Relaxed structures: Ccce AuSn4(010) on P-6m2 WC(10-10)

1 cell of AuSn4(010) on 5 of WC(10-10), with [001] along [1-21-6]; the film is strained by −0.5% and −2.8% in the plane and +1.9% along its normal. The learned potential PET-MAD placed the film on the substrate, for up to three pairs of terminations. DFT then relaxed up to 6 Å on each side of the interface, with the rest of the substrate held and the rest of the film rigid, and the same atoms of each slab alone.

The interface (4 Au, 25 C, 16 Sn and 25 W atoms), relaxed in r2SCAN+rVV10:
70
Lattice="-5.6658 2.9049 0 -2.8329 -5.8098 0 0 0 35.84" pbc="T T F"
W -5.668 -2.905 6.592
W -2.835 -2.905 6.592
W -5.668 0 6.592
W -2.835 0 6.592
W -0.002 0 6.592
C -4.253 -4.358 7.319
C -7.086 -1.453 7.319
C -4.253 -1.453 7.319
C -1.42 -1.453 7.319
C -4.253 1.452 7.319
W -2.834 -4.357 9.023
W -5.667 -1.452 9.023
W -2.834 -1.452 9.023
W -5.667 1.452 9.023
W -2.834 1.452 9.023
C -7.087 -2.905 9.879
C -4.254 -2.905 9.879
C -1.421 -2.905 9.879
C -4.254 0 9.879
C -1.421 0 9.879
W -5.666 -2.905 11.553
W -2.833 -2.905 11.553
W -5.666 0 11.553
W -2.833 0 11.553
W 0 0 11.553
C -4.249 -4.357 12.392
C -7.082 -1.452 12.392
C -4.249 -1.452 12.392
C -1.416 -1.452 12.392
C -4.249 1.452 12.392
W -2.832 -4.36 14.068
W -5.665 -1.454 14.066
W -2.832 -1.456 14.067
W -5.665 1.449 14.067
W -2.832 1.449 14.066
C -7.082 -2.908 14.902
C -4.247 -2.906 14.904
C -7.081 -0.002 14.907
C -4.249 -0.004 14.905
C -1.416 -0.005 14.906
W -5.665 -2.906 16.565
W -2.832 -2.907 16.576
W -5.665 -0.003 16.577
W -2.831 -0.004 16.573
W -5.666 2.9 16.572
C -4.251 -4.361 17.286
C -7.079 -1.462 17.298
C -4.251 -1.459 17.296
C -1.412 -1.46 17.322
C -4.241 1.45 17.292
Sn -4.252 -4.541 19.531
Sn -4.35 1.457 19.534
Sn -4.107 -1.522 19.559
Au -1.392 -1.5 19.597
Sn -7.027 -1.369 19.562
Sn -1.416 -1.116 22.389
Sn -5.176 -3.957 22.576
Sn -7.56 -1.718 22.727
Sn -4.528 -0.664 22.711
Au -3.274 -2.647 24.299
Au -4.691 1.709 24.268
Sn -3.258 -5.063 25.825
Sn -3.294 -0.23 25.837
Sn -5.651 -2.644 25.909
Sn -6.564 0.249 25.902
Sn -2.883 -4.835 28.724
Sn -5.439 -3.657 28.701
Sn -1.096 -1.65 28.691
Sn -3.655 -0.468 28.741
Au -6.104 -1.2 29.284

The strained slab of Ccce AuSn4(010) alone (4 Au and 16 Sn atoms), relaxed in r2SCAN+rVV10:
20
Lattice="-5.6658 2.9049 0 -2.8329 -5.8098 0 0 0 23.04" pbc="T T F"
Au -1.84 0.156 6.501
Sn -7.93 -1.948 7.121
Sn -4.246 -0.646 7.131
Sn -5.41 -3.233 7.192
Sn -6.768 0.639 7.189
Sn -5.127 -4.217 9.966
Sn -7.505 -1.78 10.006
Sn -1.38 -1.279 9.963
Sn -4.667 -0.812 10.014
Au -3.252 -2.748 11.538
Au -4.67 1.609 11.507
Sn -3.237 -5.163 13.064
Sn -5.629 -2.745 13.148
Sn -3.272 -0.331 13.076
Sn -6.542 0.148 13.141
Sn -5.417 -3.758 15.94
Sn -1.074 -1.75 15.931
Sn -2.861 -4.935 15.963
Sn -3.634 -0.569 15.98
Au -6.082 -1.301 16.523
